Relaxed crystal structures

InI2 (Pnna), relaxed in r2SCANh:
{"group": "Pnna", "cell": {"a": 8.521, "b": 11.112, "c": 11.367}, "sites": [["In", "4c", 0.25, 0, 0.1786], ["In", "4d", 0.6464, 0.25, 0.25], ["I", "8e", 0.0074, 0.5455, 0.8158], ["I", "8e", 0.1588, 0.6931, 0.4539]]}

TaSbO4 (Pnna), relaxed in r2SCANh:
{"group": "Pnna", "cell": {"a": 5.544, "b": 11.862, "c": 4.959}, "sites": [["Ta", "4d", 0.1241, 0.25, 0.25], ["Sb", "4c", 0.25, 0, 0.6951], ["O", "8e", 0.0808, 0.0947, 0.4169], ["O", "8e", 0.1509, 0.6993, 0.5075]]}

KTlBr4 (Pnna), relaxed in r2SCANh:
{"group": "Pnna", "cell": {"a": 8.009, "b": 10.453, "c": 10.56}, "sites": [["K", "4d", 0.1797, 0.25, 0.25], ["Tl", "4c", 0.25, 0, 0.6766], ["Br", "8e", 0.0076, 0.5432, 0.3193], ["Br", "8e", 0.1483, 0.6936, 0.9549]]}

InBr2 (Pnna), relaxed in r2SCANh:
{"group": "Pnna", "cell": {"a": 7.984, "b": 10.419, "c": 10.523}, "sites": [["In", "4c", 0.25, 0, 0.1804], ["In", "4d", 0.6738, 0.25, 0.25], ["Br", "8e", 0.0019, 0.546, 0.8179], ["Br", "8e", 0.1575, 0.6888, 0.4522]]}

GaCl2 (Pnna), relaxed in r2SCANh:
{"group": "Pnna", "cell": {"a": 7.227, "b": 9.625, "c": 9.628}, "sites": [["Ga", "4c", 0.25, 0, 0.1832], ["Ga", "4d", 0.6543, 0.25, 0.25], ["Cl", "8e", 0.0076, 0.0409, 0.3124], ["Cl", "8e", 0.1709, 0.6787, 0.4439]]}

InCl2 (Pnna), relaxed in r2SCANh:
{"group": "Pnna", "cell": {"a": 7.694, "b": 9.975, "c": 9.95}, "sites": [["In", "4c", 0.25, 0, 0.1836], ["In", "4d", 0.6918, 0.25, 0.25], ["Cl", "8e", 0.0034, 0.0493, 0.3184], ["Cl", "8e", 0.1549, 0.6834, 0.4501]]}

KInBr4 (Pnna), relaxed in r2SCANh:
{"group": "Pnna", "cell": {"a": 7.945, "b": 10.451, "c": 10.522}, "sites": [["K", "4d", 0.1789, 0.25, 0.25], ["In", "4c", 0.25, 0, 0.679], ["Br", "8e", 0.0028, 0.5438, 0.3175], ["Br", "8e", 0.1558, 0.6886, 0.952]]}

BaZnCl4 (Pnna), relaxed in r2SCANh:
{"group": "Pnna", "cell": {"a": 7.266, "b": 9.911, "c": 9.601}, "sites": [["Ba", "4d", 0.1803, 0.25, 0.25], ["Zn", "4c", 0.25, 0, 0.6758], ["Cl", "8e", 0.0036, 0.5377, 0.3098], ["Cl", "8e", 0.1641, 0.6841, 0.9484]]}
